Relaxed structures: Li2PbF6

In Li2PbF6, every Pb atom was replaced by Ge or Sn. Each began in the structure of Li2PbF6, and the atoms and the lattice relaxed within its symmetry.

Li2PbF6 (P-31m), relaxed in r2SCAN (our DFT code):
{"group": "P-31m", "cell": {"a": 5.001, "c": 4.667}, "sites": [["F", "6k", 0, 0.338, 0.2392], ["Li", "2c", "1/3", "2/3", 0], ["Pb", "1b", 0, 0, 0.5]]}

Li2PbF6 (P-31m), relaxed in LDA (GPAW):
{"group": "P-31m", "cell": {"a": 4.936, "c": 4.594}, "sites": [["F", "6k", 0, 0.3403, 0.2394], ["Li", "2c", "1/3", "2/3", 0], ["Pb", "1b", 0, 0, 0.5]]}

Li2PbF6 (P-31m), relaxed in revTPSS (VASP):
{"group": "P-31m", "cell": {"a": 5.045, "c": 4.694}, "sites": [["F", "6k", 0, 0.339, 0.2386], ["Li", "2c", "1/3", "2/3", 0], ["Pb", "1b", 0, 0, 0.5]]}

Li2PbF6 (P-31m), relaxed in TM (VASP):
{"group": "P-31m", "cell": {"a": 4.979, "c": 4.664}, "sites": [["F", "6k", 0, 0.3437, 0.2376], ["Li", "2c", "1/3", "2/3", 0], ["Pb", "1b", 0, 0, 0.5]]}

Li2PbF6 (P-31m), relaxed in HSE06 (our DFT code):
{"group": "P-31m", "cell": {"a": 5.038, "c": 4.687}, "sites": [["F", "6k", 0, 0.3331, 0.2407], ["Li", "2c", "1/3", "2/3", 0], ["Pb", "1b", 0, 0, 0.5]]}

Li2PbF6 (P-31m), relaxed in sX-LDA (VASP):
{"group": "P-31m", "cell": {"a": 4.814, "c": 4.562}, "sites": [["F", "6k", 0, 0.3417, 0.2362], ["Li", "2c", "1/3", "2/3", 0], ["Pb", "1b", 0, 0, 0.5]]}

Li2PbF6 (P-31m), relaxed in optB88-vdW (CP2K):
{"group": "P-31m", "cell": {"a": 5.062, "c": 4.716}, "sites": [["F", "6k", 0, 0.3404, 0.2372], ["Li", "2c", "1/3", "2/3", 0], ["Pb", "1b", 0, 0, 0.5]]}

Li2GeF6 (P-31m), relaxed in r2SCAN (our DFT code):
{"group": "P-31m", "cell": {"a": 4.796, "c": 4.348}, "sites": [["F", "6k", 0, 0.3081, 0.2604], ["Ge", "1b", 0, 0, 0.5], ["Li", "2c", "1/3", "2/3", 0]]}

Li2GeF6 (P-31m), relaxed in LDA (GPAW):
{"group": "P-31m", "cell": {"a": 4.747, "c": 4.299}, "sites": [["F", "6k", 0, 0.3118, 0.2586], ["Ge", "1b", 0, 0, 0.5], ["Li", "2c", "1/3", "2/3", 0]]}

Li2GeF6 (P-31m), relaxed in revTPSS (VASP):
{"group": "P-31m", "cell": {"a": 4.846, "c": 4.385}, "sites": [["F", "6k", 0, 0.3104, 0.2586], ["Ge", "1b", 0, 0, 0.5], ["Li", "2c", "1/3", "2/3", 0]]}

Li2GeF6 (P-31m), relaxed in TM (VASP):
{"group": "P-31m", "cell": {"a": 4.771, "c": 4.348}, "sites": [["F", "6k", 0, 0.3134, 0.2581], ["Ge", "1b", 0, 0, 0.5], ["Li", "2c", "1/3", "2/3", 0]]}

Li2GeF6 (P-31m), relaxed in HSE06 (our DFT code):
{"group": "P-31m", "cell": {"a": 4.839, "c": 4.371}, "sites": [["F", "6k", 0, 0.3049, 0.2615], ["Ge", "1b", 0, 0, 0.5], ["Li", "2c", "1/3", "2/3", 0]]}

Li2GeF6 (P-31m), relaxed in optB88-vdW (CP2K):
{"group": "P-31m", "cell": {"a": 4.865, "c": 4.385}, "sites": [["F", "6k", 0, 0.3099, 0.2585], ["Ge", "1b", 0, 0, 0.5], ["Li", "2c", "1/3", "2/3", 0]]}

Li2SnF6 (P-31m), relaxed in LDA (GPAW):
{"group": "P-31m", "cell": {"a": 4.859, "c": 4.488}, "sites": [["F", "6k", 0, 0.3291, 0.2465], ["Li", "2c", "1/3", "2/3", 0], ["Sn", "1b", 0, 0, 0.5]]}

Li2SnF6 (P-31m), relaxed in revTPSS (VASP):
{"group": "P-31m", "cell": {"a": 4.962, "c": 4.579}, "sites": [["F", "6k", 0, 0.3274, 0.2463], ["Li", "2c", "1/3", "2/3", 0], ["Sn", "1b", 0, 0, 0.5]]}

Li2SnF6 (P-31m), relaxed in TM (VASP):
{"group": "P-31m", "cell": {"a": 4.902, "c": 4.553}, "sites": [["F", "6k", 0, 0.3323, 0.2447], ["Li", "2c", "1/3", "2/3", 0], ["Sn", "1b", 0, 0, 0.5]]}

Li2SnF6 (P-31m), relaxed in sX-LDA (VASP):
{"group": "P-31m", "cell": {"a": 4.751, "c": 4.444}, "sites": [["F", "6k", 0, 0.3323, 0.2429], ["Li", "2c", "1/3", "2/3", 0], ["Sn", "1b", 0, 0, 0.5]]}

Li2SnF6 (P-31m), relaxed in optB88-vdW (CP2K):
{"group": "P-31m", "cell": {"a": 4.995, "c": 4.596}, "sites": [["F", "6k", 0, 0.3277, 0.2447], ["Li", "2c", "1/3", "2/3", 0], ["Sn", "1b", 0, 0, 0.5]]}

Li2SnF6 (P-31m), held on the lattice of Li2PbF6, relaxed in r2SCAN (our DFT code):
{"group": "P-31m", "cell": {"a": 5.001, "c": 4.667}, "sites": [["F", "6k", 0, 0.3216, 0.2489], ["Li", "2c", "1/3", "2/3", 0], ["Sn", "1b", 0, 0, 0.5]]}

Li2SnF6 (P-31m), held on the lattice of Li2PbF6, relaxed in PBEsol (our DFT code):
{"group": "P-31m", "cell": {"a": 5.041, "c": 4.674}, "sites": [["F", "6k", 0, 0.3207, 0.2489], ["Li", "2c", "1/3", "2/3", 0], ["Sn", "1b", 0, 0, 0.5]]}

Li2SnF6 (P-31m), held on the lattice of Li2PbF6, relaxed in LDA (GPAW):
{"group": "P-31m", "cell": {"a": 4.935, "c": 4.595}, "sites": [["F", "6k", 0, 0.3238, 0.2482], ["Li", "2c", "1/3", "2/3", 0], ["Sn", "1b", 0, 0, 0.5]]}

Li2SnF6 (P-31m), held on the lattice of Li2PbF6, relaxed in revTPSS (VASP):
{"group": "P-31m", "cell": {"a": 5.045, "c": 4.694}, "sites": [["F", "6k", 0, 0.3217, 0.2485], ["Li", "2c", "1/3", "2/3", 0], ["Sn", "1b", 0, 0, 0.5]]}

Li2SnF6 (P-31m), held on the lattice of Li2PbF6, relaxed in TM (VASP):
{"group": "P-31m", "cell": {"a": 4.982, "c": 4.665}, "sites": [["F", "6k", 0, 0.3268, 0.2464], ["Li", "2c", "1/3", "2/3", 0], ["Sn", "1b", 0, 0, 0.5]]}

Li2SnF6 (P-31m), held on the lattice of Li2PbF6, relaxed in HSE06 (our DFT code):
{"group": "P-31m", "cell": {"a": 5.039, "c": 4.687}, "sites": [["F", "6k", 0, 0.3184, 0.2501], ["Li", "2c", "1/3", "2/3", 0], ["Sn", "1b", 0, 0, 0.5]]}

Li2SnF6 (P-31m), held on the lattice of Li2PbF6, relaxed in optB88-vdW (CP2K):
{"group": "P-31m", "cell": {"a": 5.062, "c": 4.714}, "sites": [["F", "6k", 0, 0.3239, 0.247], ["Li", "2c", "1/3", "2/3", 0], ["Sn", "1b", 0, 0, 0.5]]}
